Relaxed structures from a DFT study of interstitial H in amorphous In-Ga-Zn oxide (In:Ga:Zn = 2:1:2)

They can include metastable forms and reference structures, such as a clean host or a free molecule. Learned potentials proposed many of the starting structures, and made any amorphous part.

A periodic cell (Ga14HIn28O91Zn28, charge -1), relaxed in HSE06:
162
Lattice="12.618 0 0 0 12.618 0 0 0 12.618" pbc="T T T"
Zn 5.603 4.376 0.114
O 8.529 6.853 0.106
O 4.432 10.543 0.116
Ga 6.754 7.232 0.458
O 4.231 3.047 0.711
O 7.508 3.72 0.729
In 9.292 4.988 0.686
O 11.242 5.881 0.714
In 10.64 7.938 0.681
O 9.479 9.885 0.785
O 12.216 12.544 0.873
O 2.768 8.01 0.953
O 5.543 6.003 1.145
O 12.293 9.298 1.132
Zn 5.348 1.555 1.246
Ga 8.318 0.431 1.523
O 1.274 5.101 1.479
O 6.481 8.725 1.464
O 7.135 11.584 1.46
O 1.839 1.887 1.674
Ga 7.837 9.894 1.704
In 11.004 11.129 1.666
Zn 2.672 3.729 1.802
In 4.032 9.476 1.872
Zn 12.419 1.518 2.05
O 7.056 1.563 2.239
O 2.269 10.68 2.214
Zn 12.146 4.873 2.263
Zn 2.403 6.582 2.342
O 11.4 3.075 2.403
O 9.733 0 2.569
O 4.45 0.543 2.65
Ga 7.566 3.34 2.681
O 8.815 4.886 2.719
O 10.245 7.637 2.702
In 2.3 0.053 2.809
In 0.834 9.374 3.014
Zn 5.9 11.862 3.009
Zn 5.344 5.597 3.139
O 3.408 4.917 3.157
O 3.927 7.792 3.334
O 8.55 9.804 3.377
O 1.007 7.336 3.521
O 0.397 0.437 3.602
O 5.031 10.218 3.622
O 11.637 10.469 3.596
Ga 9.649 6.199 3.657
O 6.202 3.893 3.789
Zn 10.498 3.3 4.08
O 11.239 5.323 4.082
Zn 8.83 0.611 4.239
O 8.63 2.573 4.191
O 6.3 6.812 4.337
In 10.287 8.982 4.278
Zn 4.429 1.454 4.377
Ga 5.382 8.455 4.407
O 7.243 12.039 4.551
Ga 2.955 4.389 4.848
O 3.077 12.573 4.814
O 1.661 9.718 4.92
Zn 2.81 7.62 5.023
Ga 7.832 10.338 4.957
In 11.884 12.125 4.974
In 0.013 6.43 5.196
O 9.162 7.173 5.161
O 3.353 2.718 5.373
O 1.184 4.509 5.436
In 7.11 3.246 5.641
O 6.79 9.053 5.619
In 3.433 10.645 5.554
O 10.078 0.272 5.664
O 5.73 1.622 5.82
O 3.675 5.763 5.836
Ga 7.457 6.767 5.776
O 11.617 8.285 5.77
O 4.216 8.71 5.911
O 9.392 10.042 5.93
O 10.836 3.268 6.051
O 8.156 4.989 6.22
Zn 6.317 12.454 6.236
Zn 2.075 0.461 6.368
O 1.479 7.255 6.403
O 0.244 1.111 6.549
In 0.178 3.294 6.783
In 0.781 9.296 6.798
O 11.947 11.036 6.831
O 4.979 11.219 6.886
Zn 9.922 1.811 6.97
In 10.058 5.091 7.046
Zn 5.033 5.757 7.145
O 12.101 5.524 7.234
Zn 5.598 9.238 7.208
O 2.033 11.252 7.214
Zn 9.56 11.55 7.236
In 4.368 2.597 7.273
Zn 2.197 5.621 7.257
O 6.484 7.028 7.324
O 8.069 2.207 7.39
In 10.225 8.626 7.382
O 5.931 4.019 7.479
O 7.61 11.976 7.602
Ga 12.239 12.549 7.867
O 3.04 1.106 7.952
O 3.003 4.007 8.11
O 9.789 6.827 8.235
O 2.308 9.002 8.309
O 10.506 0.404 8.361
Zn 4.382 12.259 8.386
O 12.108 8.452 8.551
Ga 7.437 0.979 8.664
O 9.817 3.883 8.728
O 9.534 10.027 8.746
O 5.559 1.189 8.765
O 0.231 2.913 8.815
In 7.682 4.013 8.779
Ga 12.417 6.594 8.758
O 4.315 6.515 8.979
O 1.6 6.27 9.112
O 6.111 9.216 9.078
Zn 7.673 10.578 9.14
Ga 2.837 7.636 9.329
In 2.056 10.749 9.333
O 0.667 12.482 9.361
In 1.767 1.711 9.5
In 6.295 7.13 9.463
O 7.754 5.791 9.885
In 3.459 4.707 10.019
O 3.963 11.286 10.015
O 8.241 12.553 9.981
O 7.422 2.444 10.115
Zn 11.483 9.564 10.087
Ga 10.028 0.2 10.237
In 11.308 3.439 10.227
O 11.681 5.723 10.233
In 9.674 6.379 10.351
In 5.332 2.216 10.615
O 3.201 2.631 10.63
O 5.401 4.279 10.78
O 11.242 1.387 10.897
O 3.205 8.509 10.896
O 0.699 10.245 10.916
In 5.166 9.655 11.009
O 10.724 11.249 10.979
O 10.307 8.293 11.169
O 7.274 10.391 11.191
Zn 9.169 9.96 11.423
O 9.698 4.088 11.497
O 5.75 7.606 11.508
In 0.018 12.298 11.515
O 2.04 0.428 11.56
O 0.335 3.628 11.7
O 2.761 5.586 11.698
Zn 8.398 2.637 11.817
Zn 7.121 12.259 11.752
Zn 3.722 12.091 11.864
O 5.416 0.674 12.008
In 0.625 5.757 12.1
Zn 3.894 7.033 12.239
In 1.193 8.569 12.174
O 8.601 0.814 12.409
Zn 2.602 2.078 12.468
H 12.576 3.264 12.507

A periodic cell (Ga14In28O91Zn28), relaxed in r2SCAN:
161
Lattice="12.618 0 0 0 12.618 0 0 0 12.618" pbc="T T T"
O 8.604 6.789 0.108
O 4.124 10.423 0.105
Zn 5.72 4.403 0.16
Ga 6.82 7.207 0.457
O 4.371 3.109 0.7
O 11.411 5.896 0.698
In 10.756 7.967 0.713
O 7.6 3.708 0.762
In 9.442 4.921 0.795
O 9.52 9.879 0.779
O 12.187 12.599 0.859
O 2.826 7.968 1.028
O 12.455 9.299 1.068
O 5.608 6.023 1.2
Zn 5.319 1.565 1.255
O 6.487 8.745 1.432
O 1.32 4.985 1.455
O 7.114 11.564 1.484
Ga 8.289 0.44 1.553
O 1.802 1.932 1.674
Ga 7.884 9.902 1.714
In 11.013 11.175 1.673
Zn 2.82 3.646 1.752
Zn 12.369 1.592 2.017
In 4.272 9.317 1.958
O 2.237 10.571 2.03
O 7.008 1.545 2.283
O 11.297 3.134 2.344
Zn 2.402 6.494 2.321
Zn 12.237 4.862 2.351
O 4.413 0.502 2.609
O 9.699 12.605 2.607
In 2.248 0.027 2.667
Ga 7.534 3.334 2.692
O 10.313 7.65 2.733
O 8.813 4.916 2.783
In 0.814 9.309 3.04
Zn 5.898 11.889 3.045
O 3.438 4.907 3.133
Zn 5.355 5.644 3.177
O 4.052 7.7 3.406
O 8.511 9.727 3.42
O 0.345 0.397 3.503
O 1.046 7.267 3.512
O 11.64 10.443 3.59
Ga 9.674 6.224 3.696
O 5.059 10.208 3.703
O 6.195 3.929 3.814
Zn 10.43 3.327 4.046
O 11.259 5.33 4.082
O 8.59 2.581 4.2
Zn 8.813 0.626 4.268
In 10.291 8.988 4.347
Zn 4.366 1.408 4.36
O 6.354 6.773 4.451
Ga 5.44 8.415 4.545
O 7.238 12.038 4.566
O 3.019 12.531 4.718
Ga 2.92 4.361 4.806
O 1.708 9.668 4.891
Zn 2.822 7.596 5.032
Ga 7.829 10.344 5
In 11.886 12.14 4.984
O 1.11 4.467 5.192
In 0.032 6.435 5.223
O 9.212 7.126 5.257
O 3.282 2.682 5.375
In 3.459 10.644 5.535
O 10.058 0.279 5.681
In 7.084 3.26 5.659
O 6.805 9.071 5.729
O 5.69 1.621 5.79
O 11.641 8.298 5.838
O 3.588 5.684 5.909
Ga 7.503 6.733 5.889
O 10.775 3.266 6.001
O 4.213 8.681 5.975
O 9.398 10.052 5.976
Zn 6.309 12.478 6.245
Zn 2.09 0.471 6.301
O 0.234 1.06 6.431
O 8.16 4.975 6.438
O 1.509 7.278 6.426
In 0.171 3.258 6.575
In 0.827 9.326 6.838
O 11.935 11.048 6.883
O 4.964 11.242 6.909
Zn 9.914 1.818 6.99
In 10.145 5.071 7.093
Zn 5.001 5.817 7.136
O 12.219 5.469 7.226
O 2.008 11.268 7.157
In 4.347 2.609 7.265
Zn 5.551 9.268 7.282
Zn 9.537 11.567 7.254
O 8.052 2.223 7.402
Zn 2.141 5.643 7.36
O 6.468 7.031 7.39
O 5.858 4.05 7.475
In 10.305 8.695 7.512
O 7.583 12.007 7.621
O 3.037 1.094 7.902
Ga 12.273 12.605 7.882
O 2.812 3.906 8.216
O 10.5 0.386 8.359
O 10.203 6.787 8.409
O 2.398 9.087 8.354
Zn 4.43 12.323 8.412
O 0.009 2.784 8.573
O 12.204 8.546 8.636
Ga 7.42 1.012 8.701
In 7.694 4.049 8.737
O 5.552 1.26 8.803
O 9.846 3.877 8.779
Ga 12.3 6.606 8.791
O 9.399 10.002 8.815
O 4.239 6.509 9.019
O 1.527 6.339 9.141
O 6.067 9.205 9.125
Zn 7.578 10.588 9.138
In 1.771 2.065 9.31
In 2.107 10.899 9.295
O 0.752 0.024 9.369
Ga 2.764 7.684 9.402
In 6.252 7.089 9.523
O 7.826 5.84 9.831
O 8.206 12.535 10.003
O 7.44 2.491 10.143
In 3.449 4.709 10.09
O 4.027 11.352 10.054
Ga 10.008 0.116 10.206
In 11.359 3.332 10.221
Zn 11.734 9.51 10.287
O 11.814 5.677 10.391
In 9.728 6.269 10.532
In 5.346 2.264 10.711
O 3.231 2.564 10.68
O 5.411 4.371 10.813
O 11.142 1.343 10.918
O 10.786 11.194 10.945
O 3.196 8.542 10.977
In 5.162 9.671 11.025
O 0.833 10.347 10.982
O 10.444 8.261 11.217
O 7.28 10.35 11.249
Zn 9.218 9.896 11.328
O 0.633 3.27 11.363
O 9.777 4.115 11.534
In 0.011 12.423 11.478
O 5.735 7.587 11.555
O 2.617 5.69 11.678
Zn 8.467 2.632 11.817
Zn 7.177 12.234 11.77
O 2.042 0.255 11.881
Zn 3.817 12.232 11.883
O 5.493 0.641 12.043
In 0.588 5.249 12.078
Zn 3.864 7.035 12.24
Zn 2.033 2.151 12.324
O 8.614 0.815 12.443
In 1.92 9.617 12.617
